Relaxed crystal structures

CuAlCrO4 (Imma), relaxed in r2SCAN+U:
{"group": "Imma", "cell": {"a": 5.614, "b": 5.829, "c": 8.422}, "sites": [["Cu", "4e", 0, 0.25, 0.878], ["Cr", "4b", 0, 0, 0.5], ["Al", "4c", 0.25, 0.25, 0.25], ["O", "8h", 0, 0.4694, 0.2646], ["O", "8i", 0.2363, 0.25, 0.4785]]}

CuAlCrO4 (C2/c), relaxed in r2SCAN+U:
{"group": "I2/a", "cell": {"a": 5.774, "b": 8.418, "c": 5.641, "beta": 94.53}, "sites": [["Cu", "4e", 0.25, 0.8754, 0], ["Cr", "4b", 0, 0.5, 0], ["Al", "4d", 0.25, 0.25, 0.25], ["O", "8f", 0.4728, 0.2644, 0.0166], ["O", "8f", 0.2669, 0.4774, 0.2376]]}

CuMg4Ni3O8 (C2/m), relaxed in r2SCAN+U:
{"group": "I2/m", "cell": {"a": 5.883, "b": 5.876, "c": 8.583, "beta": 89.9}, "sites": [["Cu", "2a", 0, 0, 0], ["Ni", "2d", 0.5, 0, 0], ["Ni", "4f", 0.25, 0.25, 0.75], ["Mg", "2c", 0, 0, 0.5], ["Mg", "2b", 0, 0.5, 0], ["Mg", "4e", 0.25, 0.25, 0.25], ["O", "4i", 0.0024, 0, 0.2664], ["O", "4i", 0.4981, 0, 0.251], ["O", "8j", 0.2439, 0.2459, 0.0009]]}

LiCuMg3Ni3O8 (R-3m), relaxed in r2SCAN+U:
{"group": "R-3m", "cell": {"a": 5.903, "c": 14.431}, "sites": [["Cu", "3a", 0, 0, 0], ["Li", "3b", 0, 0, 0.5], ["Ni", "9d", 0.5, 0, 0.5], ["Mg", "9e", 0.5, 0, 0], ["O", "6c", 0, 0, 0.2514], ["O", "18h", 0.1618, 0.8382, 0.0804]]}

LiCuMg3Ni3O8 (C2/m), relaxed in r2SCAN+U:
{"group": "I2/m", "cell": {"a": 5.857, "b": 5.881, "c": 8.328, "beta": 89.78}, "sites": [["Cu", "2a", 0, 0, 0], ["Li", "2d", 0.5, 0, 0], ["Ni", "4f", 0.25, 0.25, 0.75], ["Ni", "2c", 0, 0, 0.5], ["Mg", "2b", 0, 0.5, 0], ["Mg", "4e", 0.25, 0.25, 0.25], ["O", "4i", 0.0026, 0, 0.2484], ["O", "4i", 0.4998, 0, 0.2546], ["O", "8j", 0.2481, 0.2533, 0.0002]]}

LiCuO2 (Fd-3m), relaxed in r2SCAN+U:
{"group": "Fd-3m", "origin": 2, "cell": {"a": 8.176}, "sites": [["Li", "16c", 0, 0, 0], ["Cu", "16d", 0.5, 0.5, 0.5], ["O", "32e", 0.2565, 0.2565, 0.2565]]}

LiCuO2 (Fd-3m), relaxed in HSE06:
{"group": "Fd-3m", "origin": 2, "cell": {"a": 8.158}, "sites": [["Li", "16c", 0, 0, 0], ["Cu", "16d", 0.5, 0.5, 0.5], ["O", "32e", 0.2575, 0.2575, 0.2575]]}

LiCuO2 (R-3m), relaxed in r2SCAN+U:
{"group": "R-3m", "cell": {"a": 2.887, "c": 14.219}, "sites": [["Cu", "3a", 0, 0, 0], ["Li", "3b", 0, 0, 0.5], ["O", "6c", 0, 0, 0.2567]]}
